Relaxed surfaces of Nb20Cs4S41 (P3m1)

Miller indices refer to the conventional cell with roughly a = 6.7 Å, c = 38.9 Å. A slab's termination, or an adsorbate's site, needn't be the most stable one. Unless it was free, the lattice is the bulk crystal's, which may come from another functional.

A (0001) slab (8 Cs, 40 Nb and 82 S atoms, net moment 0.6 μB), relaxed in r2SCAN+rVV10 with the first 82 atoms held:
130
Lattice="6.7024 0 0 0 11.6179 0 0 0 52.1167" pbc="T T F"
Cs 0 3.763 14.172
Cs 3.351 9.577 14.178
S 1.684 2.836 17.081
S 5.018 2.836 17.081
S 0 5.762 17.057
S 3.351 5.751 17.051
S 1.667 8.645 17.082
S 5.036 8.645 17.082
S 0 11.559 17.051
S 3.351 11.571 17.058
Nb 1.668 0.874 18.622
Nb 5.035 0.874 18.622
Nb 0 3.837 18.606
Nb 3.351 3.846 18.622
Nb 1.683 6.682 18.622
Nb 5.019 6.682 18.622
Nb 3.351 9.646 18.607
Nb 0 9.655 18.623
S 1.665 2.847 20.15
S 5.038 2.847 20.15
S 0 5.738 20.175
S 3.351 5.75 20.195
S 1.686 8.655 20.151
S 5.016 8.655 20.151
S 3.351 11.547 20.175
S 0 11.559 20.195
Cs 3.351 1.919 23.031
Cs 0 7.733 23.038
S 1.669 2.883 25.932
S 5.033 2.883 25.932
S 0 5.777 25.946
S 3.351 5.785 25.934
S 1.681 8.698 25.946
S 5.021 8.698 25.946
S 0 11.594 25.913
S 3.351 11.588 25.927
Nb 0 1.894 27.495
Nb 3.351 1.901 27.495
Nb 1.682 4.801 27.507
Nb 5.021 4.801 27.507
Nb 0 7.717 27.507
Nb 3.351 7.71 27.507
Nb 1.67 10.663 27.499
Nb 5.032 10.663 27.499
S 1.676 2.875 29.039
S 5.027 2.875 29.039
S 0 5.788 29.038
S 3.351 5.789 29.043
S 1.676 8.704 29.036
S 5.027 8.704 29.036
S 0 11.599 29.046
S 3.351 11.599 29.041
S 1.672 0.944 31.975
S 5.03 0.944 31.975
S 0 3.853 31.953
S 3.351 3.858 31.957
S 1.679 6.752 31.973
S 5.023 6.752 31.973
S 0 9.669 31.959
S 3.351 9.663 31.955
Nb 3.351 1.938 33.485
Nb 0 1.951 33.501
Nb 1.666 4.792 33.499
Nb 5.036 4.792 33.499
Nb 0 7.747 33.483
Nb 3.351 7.76 33.5
Nb 1.685 10.602 33.5
Nb 5.017 10.602 33.5
S 1.681 0.95 35.049
S 5.021 0.95 35.049
S 1.67 6.758 35.047
S 5.032 6.758 35.047
S 3.351 3.849 35.065
S 0 3.855 35.094
S 0 9.657 35.066
S 3.351 9.662 35.095
Cs 3.351 5.794 37.916
Cs 0 11.603 37.917
Cs 3.351 1.917 37.955
Cs 0 7.726 37.955
S 0 3.86 38.817
S 3.351 9.671 38.816
S 1.67 2.78 8.183
S 5.032 2.78 8.183
S 0 5.683 8.187
S 3.351 5.685 8.189
S 1.681 8.588 8.188
S 5.021 8.588 8.188
S 0 11.49 8.19
S 3.351 11.485 8.191
Nb 0 1.808 9.732
Nb 3.351 1.815 9.713
Nb 1.68 4.705 9.731
Nb 5.022 4.705 9.731
Nb 0 7.628 9.72
Nb 3.351 7.62 9.736
Nb 1.668 10.514 9.738
Nb 5.034 10.514 9.738
S 1.685 2.77 11.287
S 5.017 2.77 11.287
S 0 5.694 11.284
S 3.351 5.679 11.304
S 1.667 8.578 11.294
S 5.036 8.578 11.294
S 0 11.493 11.309
S 3.351 11.506 11.286
S 1.663 0.943 40.792
S 5.039 0.943 40.792
S 3.351 3.867 40.798
S 1.688 6.752 40.791
S 5.014 6.752 40.791
S 0 9.676 40.798
S 0 3.857 40.857
S 3.351 9.667 40.856
Nb 3.351 0.07 42.361
Nb 1.743 2.835 42.365
Nb 4.959 2.835 42.365
Nb 3.351 5.795 42.38
Nb 0 5.879 42.361
Nb 1.608 8.644 42.364
Nb 5.094 8.644 42.364
Nb 0 11.604 42.381
S 0 3.855 43.792
S 3.351 9.664 43.792
S 1.668 0.943 43.929
S 5.035 0.943 43.929
S 3.351 3.863 43.924
S 1.684 6.752 43.929
S 5.019 6.752 43.929
S 0 9.672 43.924

A (0001) slab (8 Cs, 40 Nb and 82 S atoms, net moment 0.7 μB), relaxed in r2SCAN+rVV10 with the first 82 atoms held:
130
Lattice="6.7024 0 0 0 11.6179 0 0 0 52.1608" pbc="T T F"
Cs 3.351 1.917 14.192
Cs 3.351 5.794 14.153
Cs 0 7.726 14.191
Cs 0 11.603 14.153
S 0 3.86 15.053
S 3.351 9.671 15.053
S 1.663 0.943 17.026
S 5.04 0.943 17.026
S 3.351 3.866 17.032
S 1.689 6.752 17.025
S 5.014 6.752 17.025
S 0 9.676 17.031
S 0 3.859 17.094
S 3.351 9.668 17.094
Nb 3.351 0.07 18.598
Nb 1.742 2.836 18.602
Nb 4.96 2.836 18.602
Nb 3.351 5.795 18.615
Nb 0 5.879 18.597
Nb 1.609 8.645 18.6
Nb 5.093 8.645 18.6
Nb 0 11.604 18.616
S 0 3.856 20.035
S 3.351 9.664 20.034
S 1.667 0.943 20.164
S 5.035 0.943 20.164
S 3.351 3.866 20.159
S 1.684 6.752 20.162
S 5.018 6.752 20.162
S 0 9.674 20.158
S 1.669 2.897 23.119
S 5.034 2.897 23.119
S 0 5.809 23.123
S 3.351 5.807 23.127
S 1.688 8.705 23.114
S 5.014 8.705 23.114
S 0 11.602 23.117
S 3.351 11.585 23.127
Nb 3.351 1.9 24.638
Nb 0 1.897 24.664
Nb 1.678 4.825 24.661
Nb 5.024 4.825 24.661
Nb 0 7.784 24.651
Nb 3.351 7.753 24.67
Nb 1.65 10.621 24.673
Nb 5.052 10.621 24.673
S 1.687 2.883 26.212
S 5.015 2.883 26.212
S 0 5.821 26.211
S 3.351 5.797 26.234
S 1.67 8.693 26.236
S 5.033 8.693 26.236
S 3.351 11.613 26.215
S 0 11.608 26.256
Cs 0 3.887 29.096
Cs 3.351 9.701 29.102
S 0 0.065 31.976
S 3.351 0.076 31.983
S 1.684 2.96 32.006
S 5.018 2.96 32.006
S 0 5.885 31.982
S 3.351 5.874 31.975
S 1.667 8.769 32.007
S 5.036 8.769 32.007
Nb 1.668 0.997 33.547
Nb 5.035 0.997 33.547
Nb 0 3.96 33.531
Nb 3.351 3.969 33.546
Nb 1.683 6.806 33.547
Nb 5.019 6.806 33.547
Nb 0 9.778 33.547
Nb 3.351 9.769 33.532
S 0 0.064 35.119
S 3.351 0.053 35.099
S 1.665 2.97 35.075
S 5.038 2.97 35.075
S 0 5.862 35.1
S 3.351 5.873 35.119
S 1.686 8.779 35.076
S 5.016 8.779 35.076
Cs 3.351 2.042 37.956
Cs 0 7.856 37.962
S 1.672 0.946 8.199
S 5.031 0.946 8.199
S 0 3.856 8.182
S 3.351 3.862 8.186
S 1.679 6.754 8.199
S 5.023 6.754 8.199
S 0 9.671 8.186
S 3.351 9.665 8.182
Nb 0 1.949 9.732
Nb 3.351 1.937 9.715
Nb 1.666 4.798 9.732
Nb 5.037 4.798 9.732
Nb 0 7.746 9.715
Nb 3.351 7.758 9.731
Nb 1.685 10.607 9.732
Nb 5.017 10.607 9.732
S 1.681 0.951 11.279
S 5.021 0.951 11.279
S 0 3.856 11.321
S 3.351 3.85 11.293
S 1.67 6.76 11.279
S 5.032 6.76 11.279
S 0 9.659 11.293
S 3.351 9.665 11.321
S 0 0.099 40.853
S 3.351 0.092 40.865
S 1.67 3.011 40.868
S 5.032 3.011 40.868
S 0 5.902 40.867
S 3.351 5.909 40.855
S 1.682 8.818 40.87
S 5.021 8.818 40.87
Nb 0 2.021 42.426
Nb 3.351 2.028 42.426
Nb 1.681 4.951 42.429
Nb 5.021 4.951 42.429
Nb 0 7.837 42.429
Nb 3.351 7.829 42.429
Nb 1.67 10.761 42.428
Nb 5.032 10.761 42.428
S 0 0.102 43.974
S 3.351 0.102 43.969
S 1.676 3.006 43.967
S 5.027 3.006 43.967
S 0 5.91 43.97
S 3.351 5.91 43.975
S 1.676 8.817 43.968
S 5.027 8.817 43.968
